Relaxed crystal structures

Cu2ZnGeSe4 (I-42m), relaxed in HSE06:
{"group": "I-42m", "cell": {"a": 5.596, "c": 11.295}, "sites": [["Cu", "4d", 0, 0.5, 0.25], ["Zn", "2a", 0, 0, 0], ["Ge", "2b", 0, 0, 0.5], ["Se", "8i", 0.2422, 0.2422, 0.3732]]}

Na3CuH4 (I-42m), relaxed in HSE06:
{"group": "I-42m", "cell": {"a": 5.058, "c": 8.464}, "sites": [["Na", "4d", 0, 0.5, 0.25], ["Na", "2a", 0, 0, 0], ["Cu", "2b", 0, 0, 0.5], ["H", "8i", 0.1987, 0.1987, 0.3966]]}

Li3CuH4 (I-42m), relaxed in HSE06:
{"group": "I-42m", "cell": {"a": 4.277, "c": 7.917}, "sites": [["Li", "4d", 0, 0.5, 0.25], ["Li", "2a", 0, 0, 0], ["Cu", "2b", 0, 0, 0.5], ["H", "8i", 0.2272, 0.2272, 0.3822]]}

NaLi2CuH4 (I-42m), relaxed in HSE06:
{"group": "I-42m", "cell": {"a": 4.782, "c": 7.009}, "sites": [["Li", "4d", 0, 0.5, 0.25], ["Na", "2a", 0, 0, 0], ["Cu", "2b", 0, 0, 0.5], ["H", "8i", 0.1987, 0.1987, 0.3642]]}

LiCu3H4 (I-42m), relaxed in HSE06:
{"group": "I-42m", "cell": {"a": 4.08, "c": 7.929}, "sites": [["Cu", "4d", 0, 0.5, 0.25], ["Li", "2a", 0, 0, 0], ["Cu", "2b", 0, 0, 0.5], ["H", "8i", 0.2358, 0.2358, 0.3699]]}

NaLiCu2H4 (I-42m), relaxed in HSE06:
{"group": "I-42m", "cell": {"a": 4.266, "c": 8.718}, "sites": [["Cu", "4d", 0, 0.5, 0.25], ["Na", "2a", 0, 0, 0], ["Li", "2b", 0, 0, 0.5], ["H", "8i", 0.223, 0.223, 0.3466]]}

LiCuH2 (P-4m2), relaxed in HSE06:
{"group": "P-4m2", "cell": {"a": 2.866, "c": 4.16}, "sites": [["Li", "1a", 0, 0, 0], ["Cu", "1c", 0.5, 0.5, 0.5], ["H", "2g", 0, 0.5, 0.2743]]}

Li2CuAgH4 (I-42m), relaxed in HSE06:
{"group": "I-42m", "cell": {"a": 4.241, "c": 8.454}, "sites": [["Li", "4d", 0, 0.5, 0.25], ["Ag", "2a", 0, 0, 0], ["Cu", "2b", 0, 0, 0.5], ["H", "8i", 0.227, 0.227, 0.3796]]}

CuAlSi2P4 (I-42m), relaxed in HSE06:
{"group": "I-42m", "cell": {"a": 5.226, "c": 10.829}, "sites": [["Si", "4d", 0, 0.5, 0.25], ["Cu", "2a", 0, 0, 0], ["Al", "2b", 0, 0, 0.5], ["P", "8i", 0.2562, 0.2562, 0.3727]]}

MgPdCu2H4 (I-42m), relaxed in HSE06:
{"group": "I-42m", "cell": {"a": 4.172, "c": 8.406}, "sites": [["Cu", "4d", 0, 0.5, 0.25], ["Mg", "2a", 0, 0, 0], ["Pd", "2b", 0, 0, 0.5], ["H", "8i", 0.2321, 0.2321, 0.3588]]}

LiCu3H4 (Pmn21), relaxed in HSE06:
{"group": "Pmn2_1", "cell": {"a": 5.753, "b": 4.99, "c": 4.614}, "sites": [["Cu", "2a", 0, 0.1923, 0], ["Cu", "4b", 0.2509, 0.3403, 0.5073], ["Li", "2a", 0, 0.8453, 0.4965], ["H", "2a", 0, 0.1918, 0.6291], ["H", "2a", 0, 0.8515, 0.0705], ["H", "4b", 0.2572, 0.6633, 0.6348]]}

LiCu3H4 (Pnma), relaxed in HSE06:
{"group": "Pnma", "cell": {"a": 9.662, "b": 5.841, "c": 4.993}, "sites": [["Cu", "8d", 0.1742, 0.5216, 0.3064], ["Cu", "4c", 0.4133, 0.75, 0.1566], ["Li", "4c", 0.4199, 0.25, 0.3243], ["H", "8d", 0.33, 1.006, 0.1644], ["H", "4c", 0.099, 0.25, 0.2918], ["H", "4c", 0.0724, 0.75, 0.2088]]}
